Relaxed structures from a DFT study of interstitial O in amorphous Ga-Zn oxide (Ga:Zn = 2:1)

They can include metastable forms and reference structures, such as a clean host or a free molecule. Learned potentials proposed many of the starting structures, and made any amorphous part.

A periodic cell (Ga48O97Zn24, charge -2), relaxed in HSE06:
169
Lattice="12.9388 0 0 0 12.9388 0 0 0 12.9388" pbc="T T T"
O 7.577 1.154 0.232
Ga 5.369 4.353 0.229
O 4.244 8.367 0.206
O 1.181 8.83 0.228
O 10.059 12.338 0.154
O 9.039 4.808 0.417
Zn 3.74 12.678 0.529
Ga 9.352 1.003 0.723
O 6.884 9.244 0.876
Ga 4.252 6.726 0.975
Ga 5.121 9.755 1.035
Ga 1.074 7.225 1.141
O 11.614 10.163 1.121
O 5.259 2.823 1.185
Ga 10.093 6.133 1.218
O 10.639 2.233 1.263
O 5.833 5.805 1.295
O 1.914 12.436 1.397
Ga 6.303 1.344 1.525
O 9.786 7.908 1.714
O 0.606 2.527 1.841
Ga 10.598 11.681 1.787
O 4.981 0.146 1.874
O 2.687 6.908 1.984
Zn 8.299 9.076 2.124
Ga 12.022 1.533 2.228
O 12.57 7.41 2.229
Ga 11.364 8.742 2.249
O 12.229 12.605 2.178
O 9.547 0.339 2.525
O 10.815 5.168 2.544
O 3.055 4.059 2.759
O 4.833 9.704 2.838
O 9.2 10.822 2.767
Ga 0.945 11.943 2.881
Zn 4.506 2.959 3.105
Ga 1.31 3.597 3.132
O 7.192 1.242 3.177
Zn 6.387 5.491 3.186
O 1.173 10.134 3.28
O 0.953 5.337 3.44
Ga 2.901 5.782 3.499
Ga 8.145 12.496 3.54
O 4.693 6.499 3.624
O 8.155 6.049 3.733
Zn 3.095 9.696 3.818
Zn 4.786 12.627 3.765
O 6.031 3.788 3.932
Ga 9.575 4.896 3.876
Zn 12.28 6.249 3.905
O 11.852 1.845 4.042
O 7.734 8.928 4.002
O 11.347 9.425 3.978
Zn 9.936 1.612 4.101
O 6.575 11.676 4.055
Ga 6.161 9.922 4.181
O 9.079 3.254 4.497
Zn 9.526 9.868 4.51
O 3.394 11.512 4.479
O 0.953 12.784 4.533
O 4.76 1.522 4.578
Ga 6.587 2.24 4.646
Ga 0.15 9.428 4.674
O 1.418 2.922 4.874
O 8.981 0.21 5.084
O 10.782 5.699 5.082
Zn 7.724 7.329 5.149
Ga 0.304 1.434 5.216
Ga 4.769 7.381 5.209
O 0.289 7.668 5.154
O 3.085 8.25 5.226
O 2.794 5.635 5.417
O 5.497 9.081 5.64
Ga 2.181 11.761 5.841
O 6.151 6.521 6.098
Ga 1.751 7.065 6.077
O 0.827 10.411 6.099
Ga 1.861 4.186 6.189
O 9.114 10.578 6.201
Zn 3.865 1.619 6.285
O 7.117 2.196 6.397
Zn 8.842 3.183 6.431
O 9.162 7.83 6.539
Ga 9.907 6.14 6.565
O 2.282 0.497 6.701
Ga 9.133 12.344 6.684
O 12.868 1.88 6.941
O 8.422 5.036 6.854
O 0.76 5.444 7.009
O 3.192 3.301 7.084
Zn 4.057 9.239 7.08
O 3.326 10.983 7.286
Ga 6.777 5.579 7.532
O 10.724 12.645 7.503
Ga 9.136 9.37 7.575
O 4.99 0.765 7.707
O 2.228 7.886 7.701
Zn 0.887 9.327 7.711
O 9.825 2.34 7.795
O 7.684 12.554 7.848
Ga 6.759 1.235 7.915
Ga 11.433 1.404 8.002
O 10.724 5.65 8.126
Ga 1.365 0.91 8.263
Ga 12.559 6.054 8.326
O 12.525 7.864 8.263
O 5.742 4.34 8.391
Ga 4.038 12.272 8.401
O 4.714 7.964 8.46
Ga 3.93 3.891 8.64
O 7.624 9.694 8.562
O 10.519 10.019 8.62
O 12.785 0.133 8.884
O 7.565 6.626 8.882
Ga 11.612 11.62 8.853
Ga 3.208 7.162 9.129
Zn 6.464 8.226 9.179
O 0.101 10.346 9.177
Ga 7.206 11.356 9.21
Ga 9.313 6.146 9.31
O 1.58 2.382 9.351
O 3.115 5.304 9.436
O 2.592 12.81 9.402
Ga 11.672 8.865 9.517
O 5.354 11.494 9.508
O 7.378 1.97 9.557
Zn 9.5 2.904 9.623
O 11.489 2.257 9.76
O 10.204 7.597 9.947
O 12.898 5.395 10.009
O 4.303 2.731 10.066
Zn 0.116 3.409 10.133
Zn 6.181 3.399 10.1
Zn 1.613 11.256 10.133
O 9.075 4.677 10.402
O 10.859 12.232 10.455
O 3.091 10.045 10.594
Ga 2.742 2.072 10.783
O 2.495 7.224 10.809
O 7.841 11.993 10.776
O 6.12 9.157 10.916
Ga 4.804 10.482 10.987
Ga 11.336 0.932 11.112
Zn 7.858 0.915 11.184
Ga 2.485 5.423 11.394
O 11.751 9.027 11.371
Zn 9.518 11.317 11.517
O 1.897 3.607 11.602
O 9.687 1.796 11.652
O 6.544 4.31 11.75
Ga 10.103 8.045 11.737
Ga 12.388 5.706 11.775
Ga 8.073 5.294 11.884
O 8.224 7.116 11.913
O 0.647 11.388 11.881
Zn 2.683 8.749 11.95
O 9.079 9.532 12.033
O 2.688 0.803 12.127
O 12.021 3.942 12.072
Ga 7.402 8.777 12.133
O 12.743 1.206 12.303
O 3.898 5.369 12.615
O 11.029 6.648 12.581
Ga 12.77 9.932 12.606
Zn 10.314 3.464 12.744
O 1.006 5.961 12.707
O 4.735 11.097 12.749
Ga 1.097 12.926 12.743
Zn 0.589 3.039 12.925

A periodic cell (Ga48O96Zn24), relaxed in r2SCAN:
168
Lattice="12.9388 0 0 0 12.9388 0 0 0 12.9388" pbc="T T T"
Zn 0.595 3.111 0.091
O 10.093 12.405 0.118
O 7.522 1.192 0.212
Ga 5.361 4.399 0.212
O 4.267 8.368 0.215
O 1.222 8.93 0.277
O 8.997 4.861 0.499
Zn 3.739 12.718 0.536
Ga 9.289 1.03 0.718
O 6.916 9.294 0.906
Ga 5.154 9.803 0.941
Ga 4.31 6.775 1.11
O 5.245 2.898 1.233
O 5.953 5.862 1.206
Ga 1.074 7.32 1.159
O 11.604 10.206 1.157
O 10.531 2.285 1.331
Ga 10.066 6.175 1.292
Ga 6.266 1.39 1.53
O 1.888 12.455 1.452
O 9.763 7.942 1.814
Ga 10.524 11.704 1.782
O 4.98 0.148 1.88
O 0.569 2.627 1.94
O 2.661 7.002 2.039
Ga 11.966 1.624 2.237
O 12.143 12.684 2.185
O 12.598 7.461 2.299
Ga 11.355 8.78 2.295
Zn 8.227 9.039 2.256
O 9.418 0.295 2.495
O 10.88 5.186 2.571
O 4.743 9.805 2.721
O 3.046 4.154 2.814
O 9.164 10.782 2.814
Ga 0.813 12.028 2.893
Zn 6.509 5.522 3.062
O 7.123 1.248 3.209
Zn 4.533 3.096 3.158
O 1.105 10.191 3.242
Ga 1.334 3.639 3.262
Zn 3.007 10.162 3.313
O 4.781 6.556 3.447
Ga 2.88 5.885 3.525
Ga 8.031 12.458 3.566
O 8.252 6.087 3.683
O 1.012 5.352 3.793
Zn 4.812 12.78 3.804
Ga 9.625 4.869 3.897
Zn 12.268 6.261 3.903
Zn 9.829 1.585 4.045
O 6.07 3.918 3.981
O 11.367 9.442 4.042
O 11.747 1.867 4.068
O 7.522 8.943 4.098
O 6.463 11.641 4.145
Ga 5.925 9.892 4.206
O 3.358 11.678 4.436
O 9.017 3.246 4.493
O 4.766 1.655 4.614
Zn 9.546 9.938 4.553
O 0.816 12.728 4.615
Ga 6.64 2.348 4.662
Ga 0.178 9.434 4.707
O 1.435 2.796 4.906
O 8.921 0.194 5.067
O 10.833 5.646 5.13
Zn 7.815 7.314 5.124
Ga 0.201 1.407 5.19
Ga 4.784 7.14 5.187
O 0.374 7.68 5.204
O 3.091 6.348 5.376
O 4.785 8.992 5.394
Ga 2.2 11.801 5.863
O 6.247 6.652 6.149
O 0.936 10.382 6.103
O 9.114 10.602 6.235
Zn 3.821 1.714 6.281
Ga 1.571 6.836 6.278
O 7.156 2.238 6.419
Zn 8.895 3.186 6.453
O 9.236 7.851 6.52
Ga 1.267 3.594 6.623
Ga 9.927 6.135 6.59
O 2.247 0.552 6.736
Ga 9.114 12.384 6.69
O 8.427 5.047 6.809
O 12.831 2.269 6.87
O 3.033 3.356 7.116
O 0.723 5.334 7.108
Zn 4.099 9.254 7.248
O 3.406 11.025 7.254
Ga 6.81 5.584 7.539
O 10.706 12.752 7.488
O 2.349 7.925 7.608
Ga 9.189 9.372 7.589
O 4.961 0.85 7.719
Zn 0.968 9.348 7.73
O 7.661 12.581 7.845
Ga 6.75 1.279 7.922
O 9.896 2.462 7.858
Ga 11.484 1.505 8.038
O 10.714 5.642 8.173
O 5.705 4.36 8.339
O 12.647 7.852 8.317
Ga 1.554 0.804 8.438
Ga 4.129 12.283 8.395
Ga 12.504 6.051 8.46
O 12.824 0.186 8.614
Ga 3.888 3.94 8.636
O 4.768 7.997 8.563
O 7.67 9.683 8.577
O 10.595 10.049 8.597
Ga 11.645 11.678 8.794
O 7.597 6.613 8.908
Ga 3.231 7.201 9.177
O 0.156 10.395 9.161
Ga 7.271 11.362 9.215
Zn 6.542 8.213 9.266
O 1.601 2.358 9.418
Ga 9.336 6.168 9.39
O 3.101 5.349 9.472
Ga 11.748 8.912 9.53
O 5.414 11.482 9.483
O 2.691 12.707 9.487
O 7.382 2.016 9.557
Zn 9.519 2.937 9.698
O 11.549 2.244 9.831
O 10.279 7.627 9.953
O 4.303 2.804 10.088
Zn 6.186 3.455 10.074
O 12.897 5.38 10.102
Zn 1.668 11.169 10.199
Zn 0.128 3.396 10.275
O 10.964 12.268 10.441
O 9.123 4.707 10.499
O 3.141 9.96 10.541
O 2.421 7.27 10.817
O 7.909 12.028 10.767
Ga 2.781 2.177 10.886
O 6.178 9.195 10.952
Ga 4.831 10.484 10.952
Zn 7.824 0.951 11.176
Ga 11.31 0.957 11.217
O 11.811 9.064 11.387
Ga 2.469 5.493 11.466
Zn 9.593 11.351 11.477
O 9.666 1.851 11.669
O 1.864 3.667 11.656
O 6.533 4.351 11.727
Ga 10.152 8.089 11.749
Ga 8.051 5.345 11.943
Ga 12.365 5.734 11.863
O 8.269 7.166 11.894
O 0.675 11.441 11.894
Zn 2.714 8.757 11.988
O 9.145 9.588 12.049
O 2.686 0.868 12.185
O 12.003 3.968 12.174
Ga 7.47 8.831 12.17
O 12.726 1.264 12.405
Ga 12.78 9.997 12.644
O 3.861 5.424 12.713
O 11.03 6.71 12.664
O 4.712 11.148 12.692
Ga 1.094 0.039 12.787
Zn 10.268 3.524 12.799
O 0.997 6.012 12.772
